Relaxed structures: ZnTe/Al0.75Ga0.25Sb on ZnTe(110)

Each layer is strained to the substrate's lattice, and an alloy is one quasirandom cell.

A superlattice of the two layers (Al24Ga8Sb32Te32Zn32), relaxed in r2SCAN:
128
Lattice="8.6083 0 0 0 12.174 0 0 0 34.7312" pbc="T T T"
Zn 0.015 0 1.008
Zn 0.005 6.105 1.004
Zn 4.299 6.104 1.009
Zn 4.289 12.172 1
Te 2.153 4.533 1.094
Te 6.455 4.54 1.091
Te 2.152 10.599 1.065
Te 6.457 10.621 1.089
Te 0.001 1.439 3.23
Te 4.303 1.439 3.224
Zn 2.152 2.955 3.227
Zn 6.456 2.955 3.222
Te 0.002 7.534 3.23
Te 4.301 7.535 3.232
Zn 6.456 9.047 3.223
Zn 2.151 9.057 3.214
Te 2.151 4.493 5.372
Te 6.455 4.492 5.369
Zn 4.303 6.017 5.383
Zn 8.607 6.016 5.382
Te 2.151 10.583 5.369
Te 6.455 10.581 5.371
Zn -0.001 12.104 5.386
Zn 4.303 12.105 5.382
Te -0.001 1.454 7.538
Te 4.304 1.453 7.536
Zn 2.152 2.978 7.531
Zn 6.455 2.978 7.53
Te -0.001 7.54 7.535
Te 4.303 7.54 7.536
Zn 2.152 9.065 7.527
Zn 6.456 9.064 7.529
Te 2.151 4.498 9.683
Te 6.455 4.498 9.682
Zn 4.303 6.02 9.691
Zn 8.607 6.02 9.69
Te 2.151 10.584 9.681
Te 6.455 10.584 9.682
Zn 4.303 12.106 9.69
Zn 8.607 12.106 9.691
Te -0.001 1.452 11.845
Te 4.303 1.451 11.846
Zn 2.152 2.975 11.834
Zn 6.456 2.975 11.834
Te -0.001 7.539 11.846
Te 4.304 7.539 11.846
Zn 2.152 9.062 11.834
Zn 6.456 9.062 11.833
Te 2.151 4.485 13.985
Te 6.455 4.485 13.986
Zn 4.303 6.001 13.987
Zn 8.607 6.001 13.988
Te 2.151 10.571 13.987
Te 6.455 10.572 13.985
Zn -0.001 12.086 13.985
Zn 4.303 12.087 13.987
Te 0 1.481 16.124
Te 4.304 1.481 16.129
Te 0 7.569 16.129
Te 4.304 7.571 16.127
Zn 2.152 3.047 16.204
Zn 6.456 3.047 16.205
Zn 2.152 9.135 16.209
Zn 6.456 9.135 16.205
Sb 2.153 4.583 18.291
Sb 6.455 4.581 18.293
Sb 2.152 10.669 18.3
Sb 6.456 10.668 18.295
Al 0 0.017 18.358
Al 4.304 0.017 18.365
Al 0 6.102 18.364
Al 4.305 6.102 18.359
Sb 0.002 1.592 20.499
Sb 4.304 1.584 20.514
Al 2.155 3.135 20.509
Al 6.455 3.135 20.514
Sb 0 7.672 20.511
Sb 4.305 7.667 20.507
Al 2.156 9.212 20.518
Al 6.454 9.214 20.511
Al 0.002 0.079 22.688
Ga 4.302 0.068 22.691
Sb 2.152 4.638 22.699
Sb 6.457 4.643 22.703
Ga 0.003 6.167 22.69
Ga 4.302 6.165 22.689
Sb 2.157 10.712 22.71
Sb 6.452 10.72 22.698
Sb 0 1.586 24.874
Sb 4.305 1.578 24.865
Al 2.155 3.122 24.881
Al 6.455 3.123 24.882
Sb 0.007 7.673 24.866
Sb 4.3 7.669 24.867
Ga 2.157 9.201 24.879
Al 6.455 9.208 24.878
Al 0.003 0.072 27.06
Al 4.303 0.071 27.06
Sb 2.155 4.621 27.075
Sb 6.455 4.625 27.074
Al 0.003 6.164 27.061
Al 4.302 6.164 27.062
Sb 2.153 10.7 27.064
Sb 6.457 10.706 27.075
Sb 0.003 1.582 29.252
Sb 4.303 1.577 29.258
Al 2.154 3.124 29.272
Al 6.456 3.122 29.27
Sb 0 7.668 29.258
Sb 4.306 7.665 29.256
Al 2.155 9.204 29.266
Al 6.455 9.207 29.272
Ga 4.303 0.09 31.447
Ga 0.001 6.177 31.439
Ga 4.304 6.177 31.44
Sb 2.158 10.728 31.45
Al 0 0.096 31.453
Sb 2.152 4.648 31.454
Sb 6.457 4.646 31.454
Sb 6.45 10.733 31.451
Ga 2.157 9.118 33.543
Sb 4.304 1.543 33.648
Al 2.154 3.071 33.592
Al 6.454 3.07 33.594
Sb 4.309 7.624 33.643
Sb 8.606 7.63 33.639
Al 6.454 9.162 33.586
Sb 0.001 1.553 33.662
